Relaxed point defects in Sr2PtTiO6 (I4/m)

Each is one defect in a periodic cell, named by the atoms that it adds and removes. Nearby atoms may have rearranged, and its site needn't be the most stable one. Unless it was free, the lattice is the bulk crystal's, which may come from another functional.

One interstitial Ni atom (NiO36Pt6Sr12Ti6, charge +2), loosely relaxed in r2SCAN:
61
Lattice="8.2927 -2.7642 -3.9562 2.7642 8.2927 -3.9562 8.2927 2.7642 3.9562" pbc="T T T"
Pt 11.05 5.508 -7.894
Sr 8.263 5.498 -5.923
O 11.011 5.502 -5.91
Sr 13.785 5.568 -5.919
O 7.174 1.112 -4.13
O 9.894 1.533 -3.958
O 6.698 3.99 -3.973
O 12.218 3.996 -3.962
Ti 11.002 5.522 -4.005
O 7.071 6.718 -3.987
O 12.533 6.79 -4.034
O 9.858 7.071 -3.999
O 15.412 7.071 -3.977
O 9.58 -1.261 -3.884
Ti 11.111 0.008 -3.914
Pt 8.306 2.766 -3.943
O 9.473 4.365 -3.943
Ti 5.539 5.57 -3.912
O 4.333 7.059 -3.908
O 14.94 4.419 -3.791
Sr 8.328 -0.038 -1.999
O 11.101 0.029 -2.009
O 5.57 0.065 -2.001
Sr 5.518 2.786 -1.977
O 8.278 2.761 -1.958
Sr 11.039 2.808 -1.981
O 13.878 2.853 -1.973
Ni 15.202 4.147 -1.982
O 16.526 5.442 -1.989
Sr 2.78 5.488 -1.982
O 5.542 5.53 -2.003
Sr 8.303 5.506 -1.985
O 10.981 5.557 -2.014
O 8.251 8.227 -1.961
Sr 11.035 8.344 -2.032
O 13.792 8.378 -1.97
O 2.84 2.737 -1.949
Sr 13.442 5.91 -1.949
O 9.487 1.233 -0.052
Ti 8.343 8.332 -0.086
Pt 5.528 0 -0.003
Pt 11.063 0.022 -0.025
O 3.962 1.224 0.038
O 14.994 1.223 0.014
O 6.748 1.575 0.026
O 12.301 1.591 -0.031
Ti 8.281 2.722 -0.049
O 4.347 3.929 -0.019
O 9.861 3.917 0.039
O 7.12 4.303 0.011
O 12.666 4.313 -0.019
Pt 5.515 5.531 -0.017
Pt 11.057 5.528 -0.004
O 9.447 6.743 0.014
O 12.25 7.14 -0.045
O 9.812 9.468 0.026
Ti 13.771 2.726 0.081
Sr 8.67 5.146 1.944
O 8.322 2.68 1.964
Sr 11.077 2.715 2.028
Sr 5.559 2.795 1.961

One interstitial Ni atom (NiO36Pt6Sr12Ti6, charge +4), loosely relaxed in r2SCAN:
61
Lattice="8.2927 -2.7642 -3.9562 2.7642 8.2927 -3.9562 8.2927 2.7642 3.9562" pbc="T T T"
Pt 11.052 5.511 -7.891
Sr 8.251 5.492 -5.915
O 11.016 5.508 -5.904
Sr 13.785 5.566 -5.923
O 7.053 1.244 -4.125
O 9.808 1.466 -3.958
O 6.78 4.058 -3.976
O 12.304 4.063 -3.96
Ti 11.006 5.52 -4.005
O 6.998 6.805 -3.994
O 12.476 6.86 -4.024
O 9.768 6.994 -4.005
O 15.32 6.992 -3.977
O 9.638 -1.331 -3.895
Ti 11.107 0.009 -3.913
Pt 8.305 2.769 -3.942
O 9.555 4.272 -3.93
Ti 5.534 5.571 -3.904
O 4.251 6.989 -3.913
O 15.06 4.286 -3.792
Sr 8.328 -0.036 -1.996
O 11.096 0.022 -2.014
O 5.562 0.07 -2
Sr 5.504 2.789 -1.983
O 8.26 2.754 -1.959
Sr 11.047 2.813 -1.985
O 13.893 2.839 -1.973
Ni 15.203 4.147 -1.981
Sr 2.773 5.48 -1.977
O 5.559 5.54 -2.003
Sr 8.315 5.506 -1.98
O 16.511 5.455 -1.988
O 10.986 5.572 -2.014
Sr 13.443 5.914 -1.961
O 8.259 8.224 -1.962
Sr 11.047 8.349 -2.025
O 13.784 8.373 -1.97
O 2.833 2.722 -1.948
Ti 8.285 2.723 -0.058
Ti 8.351 8.341 -0.097
Pt 5.527 0 -0.003
Pt 11.06 0.017 -0.027
O 4.052 1.299 0.043
O 9.57 1.304 -0.049
O 15.085 1.301 0.015
O 6.821 1.488 0.032
O 12.368 1.505 -0.036
O 4.266 4.021 -0.031
O 9.794 3.993 0.005
O 7.04 4.235 0.014
O 12.585 4.248 -0.036
Pt 5.516 5.525 -0.021
Pt 11.056 5.529 -0.003
O 9.528 6.81 0.031
O 12.318 7.065 -0.011
O 9.746 9.552 0.03
Ti 13.762 2.718 0.09
O 8.33 2.684 1.965
Sr 11.066 2.709 2.018
Sr 5.569 2.802 1.954
Sr 8.669 5.144 1.954

One interstitial Ni atom (NiO36Pt6Sr12Ti6), loosely relaxed in r2SCAN:
61
Lattice="8.2927 -2.7642 -3.9562 2.7642 8.2927 -3.9562 8.2927 2.7642 3.9562" pbc="T T T"
Pt 11.054 5.516 -7.904
Sr 11.124 2.789 -5.869
Sr 8.328 5.56 -5.942
O 11.135 5.629 -5.899
Sr 13.82 5.567 -5.939
O 9.531 -1.203 -4.063
O 9.837 1.51 -3.951
O 12.273 3.995 -3.965
O 9.6 4.32 -4.037
O 15.045 4.435 -3.965
Ti 5.552 5.598 -3.975
O 7.034 6.807 -3.984
O 9.84 7.037 -3.954
O 15.476 7.182 -3.966
Pt 8.31 2.802 -3.925
Pt 13.894 2.822 -3.922
O 6.825 4.105 -3.939
Ti 11.113 5.564 -3.941
Ti 16.532 5.614 -3.93
O 12.705 6.64 -3.894
O 4.354 7.102 -3.904
O 6.996 1.294 -3.78
Sr 8.256 5.621 -2.271
O 5.465 -0.063 -1.993
Sr 8.252 -0.054 -2.039
O 10.996 -0.034 -2.011
Sr 13.851 0.051 -1.989
Sr 11.071 2.788 -2.042
Sr 5.574 2.864 -2.003
O 16.518 5.54 -1.982
O 5.629 5.569 -1.965
O 11.063 5.557 -1.997
O 13.863 8.371 -1.969
O 8.341 2.829 -1.939
O 2.861 2.91 -1.921
O 13.862 2.899 -1.91
Sr 13.828 5.579 -1.892
Sr 11.036 8.241 -1.898
O 8.356 8.374 -1.942
Sr 16.452 2.926 -1.639
O 6.658 1.61 -0.09
O 12.249 1.61 -0.074
Pt 5.526 0.034 -0.003
Pt 11.027 0.007 -0.009
O 9.234 0.864 -0.009
O 3.972 1.274 0.033
O 15.025 1.278 -0.008
Ti 8.288 2.556 0.031
Ti 2.803 2.799 -0.001
Ti 13.713 2.808 0.039
Pt 11.101 5.659 0.029
O 9.353 6.653 0.017
O 12.484 7.178 0.006
O 9.986 3.253 0.084
O 4.345 4.007 0.088
O 7.216 4.341 0.097
O 12.641 4.371 0.053
Ni 9.077 4.793 0.068
O 9.884 9.406 0.139
O 8.169 2.557 1.982
Sr 11.111 2.77 2.105

One interstitial Ni atom (NiO78Pt13Sr26Ti13, charge +3, atomic moments summing to 0.9 μB), relaxed in r2SCAN:
131
Lattice="11.0569 5.5284 0 8.2927 -8.2927 -3.9562 -2.7642 -2.7642 -11.8687" pbc="T T T"
Sr 5.516 -8.311 -13.867
O 8.215 -8.283 -13.879
Sr 8.237 -5.459 -13.872
Sr 11.056 -2.756 -13.859
O 13.816 -2.772 -13.869
Sr 10.666 -7.904 -13.798
O 5.532 -5.526 -13.83
Sr 13.799 -5.501 -13.84
O 11.038 -5.446 -13.826
Ti 5.589 0.044 -11.953
Pt 8.274 -8.298 -11.863
O 6.685 -7.104 -11.884
O 12.228 -7.067 -11.881
O 3.971 -6.709 -11.893
O 9.488 -6.682 -11.899
Ti 5.512 -5.586 -11.91
O 1.556 -4.371 -11.874
O -1.173 -3.981 -11.871
O 4.356 -3.992 -11.856
O 9.899 -3.955 -11.853
O 15.408 -3.981 -11.868
Pt 2.744 -2.782 -11.89
Pt 8.311 -2.761 -11.874
Pt 13.821 -2.765 -11.869
O 6.691 -1.556 -11.876
O 1.166 -1.539 -11.876
O 12.233 -1.549 -11.87
O 9.504 -1.162 -11.884
Ti 11.057 -0.007 -11.867
Pt 8.289 2.755 -11.867
Ti 11.073 -5.472 -11.827
O 7.096 -4.376 -11.839
O 12.614 -4.35 -11.844
O 7.075 1.163 -11.831
O 3.909 -1.137 -11.709
Sr 5.529 -8.303 -9.878
O 8.293 -8.293 -9.863
Sr 2.786 -5.558 -9.898
O 5.546 -5.612 -9.911
Sr 8.348 -5.599 -9.866
O 11.052 -5.533 -9.907
Sr 13.835 -5.526 -9.874
Sr 5.918 -3.155 -9.94
O 8.369 -2.774 -9.858
O 13.826 -2.758 -9.869
Sr -0.036 -2.739 -9.912
O 2.824 -2.671 -9.884
Sr 11.069 -2.747 -9.87
Ni 4.146 -1.383 -9.89
O 5.468 -0.095 -9.896
Sr 8.327 -0.027 -9.869
O 11.049 -0.003 -9.915
O 8.299 2.766 -9.866
O 4.383 -1.629 -8.071
O 1.217 -3.929 -7.95
Ti 8.286 -8.309 -7.9
O 9.821 -7.105 -7.916
O 7.093 -6.776 -7.889
Pt 5.525 -5.55 -7.9
Pt 11.062 -5.53 -7.909
O 3.94 -4.305 -7.918
O 9.499 -4.301 -7.892
O 14.995 -4.318 -7.904
O 17.804 -3.958 -7.902
O 12.282 -3.945 -7.899
Ti 8.344 -2.76 -7.865
Ti 13.818 -2.768 -7.915
O -1.213 -1.603 -7.898
O 9.859 -1.573 -7.89
O 15.352 -1.585 -7.916
O 1.601 -1.21 -7.905
O 7.125 -1.227 -7.905
O 12.646 -1.208 -7.914
Pt 5.547 0.017 -7.891
Pt 11.059 0.008 -7.914
O 9.465 1.215 -7.91
O 6.736 1.606 -7.907
Ti 8.292 2.77 -7.914
O 6.821 -4.009 -7.843
Ti 2.703 -2.81 -7.828
O 8.286 -8.321 -5.952
Sr 8.273 -5.53 -5.955
O 13.838 -2.758 -5.963
O 2.81 -2.726 -5.965
Sr 16.576 -2.728 -5.955
O 5.511 -5.537 -5.906
O 11.044 -5.55 -5.923
Sr 13.783 -5.515 -5.927
Sr 5.566 -2.779 -5.941
Sr 11.076 -2.765 -5.914
O 8.305 -2.745 -5.945
Sr 2.757 0.03 -5.916
O 5.514 -0.016 -5.911
Sr 8.301 0.004 -5.924
O 11.062 0.027 -5.917
Sr 13.83 -0.038 -5.913
O 8.297 2.764 -5.943
Sr 11.012 2.773 -5.91
O 9.489 -6.721 -3.978
Ti 5.532 -5.526 -3.954
Ti 11.004 -5.534 -4.004
O 7.067 -4.35 -3.969
O 12.527 -4.285 -4.026
O 4.354 -3.976 -3.964
O 9.85 -3.993 -3.977
O 15.409 -3.989 -3.95
Pt 2.774 -2.757 -3.958
Pt 8.287 -2.765 -3.959
Pt 13.825 -2.744 -3.968
O 17.76 -1.559 -3.954
O 1.185 -1.546 -3.966
O 6.703 -1.548 -3.954
O 12.256 -1.519 -3.98
O 9.528 -1.19 -3.953
O 15.054 -1.181 -3.953
Ti 5.528 -0.001 -3.956
Ti 11.063 0.014 -3.969
O 7.077 1.164 -3.966
O 12.601 1.192 -3.966
O 4.352 1.546 -3.959
Pt 8.282 2.755 -3.954
O 3.98 -1.166 -3.947
O 9.87 1.544 -3.947
O 2.759 -2.765 -1.969
Sr 5.513 -2.768 -1.995
Sr 2.756 -0.005 -1.989
O 5.542 0.015 -2.002
Sr 8.299 -0.032 -1.997
O 11.055 -0.001 -2.006
Sr 11.101 2.753 -2.003
O 8.245 2.724 -1.947
